Relaxed surfaces of Tm2Ni2In (Cmmm)

Miller indices refer to the conventional cell with roughly a = 3.8 Å, b = 14.1 Å, c = 3.6 Å. A slab's termination, or an adsorbate's site, needn't be the most stable one. Unless it was free, the lattice is the bulk crystal's, which may come from another functional.

A (010) slab (2 In, 4 Ni and 4 Tm atoms), relaxed in RPBE with the first 4 atoms held:
10
Lattice="3.6719 0 0 0 3.9192 0 0 0 27.5933" pbc="T T F"
Tm 0 1.96 10.803
In 1.836 0 12.799
Tm 0 1.96 14.795
Ni 1.836 0 15.64
Tm 0 0 7.721
Ni 1.836 1.96 8.505
Ni 1.836 0 9.932
Ni 1.836 1.96 17.058
Tm 0 0 17.937
In 1.836 1.96 19.886

A (010) slab with CO added as an adsorbate (1 C, 4 In, 8 Ni, 1 O and 8 Tm atoms), relaxed in RPBE with the first 12 atoms held:
22
Lattice="3.6719 3.9192 0 -3.6719 3.9192 0 0 0 27.5933" pbc="T T F"
In -1.836 1.96 6.457
In 1.836 1.96 6.457
Tm 0 0 8.406
Tm 0 3.919 8.406
Ni -1.836 1.96 9.285
Ni 1.836 1.96 9.285
Ni -1.836 3.919 10.704
Ni 1.836 3.919 10.704
Tm 0 1.96 11.549
Tm 0 5.879 11.549
In -1.836 3.919 13.545
In 1.836 3.919 13.545
Tm -0.008 1.959 15.553
Tm 0.005 5.872 15.55
Ni 1.844 3.968 16.309
Ni -1.84 3.875 16.402
Ni 1.855 2.047 17.678
Ni 1.821 5.806 17.813
Tm -0.071 3.845 18.812
Tm -3.603 3.87 18.793
C -1.883 5.791 19.47
O -1.833 4.652 20.176

A (010) slab with CO added as an adsorbate (1 C, 4 In, 8 Ni, 1 O and 8 Tm atoms), relaxed in RPBE with the first 12 atoms held:
22
Lattice="3.6719 3.9192 0 -3.6719 3.9192 0 0 0 27.5933" pbc="T T F"
In -1.836 1.96 6.457
In 1.836 1.96 6.457
Tm 0 0 8.406
Tm 0 3.919 8.406
Ni -1.836 1.96 9.285
Ni 1.836 1.96 9.285
Ni -1.836 3.919 10.704
Ni 1.836 3.919 10.704
Tm 0 1.96 11.549
Tm 0 5.879 11.549
In -1.836 3.919 13.545
In 1.836 3.919 13.545
Tm -0.011 1.961 15.522
Tm 0.011 5.88 15.522
Ni -1.836 3.86 16.41
Ni 1.836 3.982 16.409
Ni 1.836 1.962 17.744
Ni -1.836 1.962 18.065
Tm 0 0.002 18.535
Tm 0 3.922 18.535
C -1.836 1.972 19.827
O -1.836 1.986 21.029
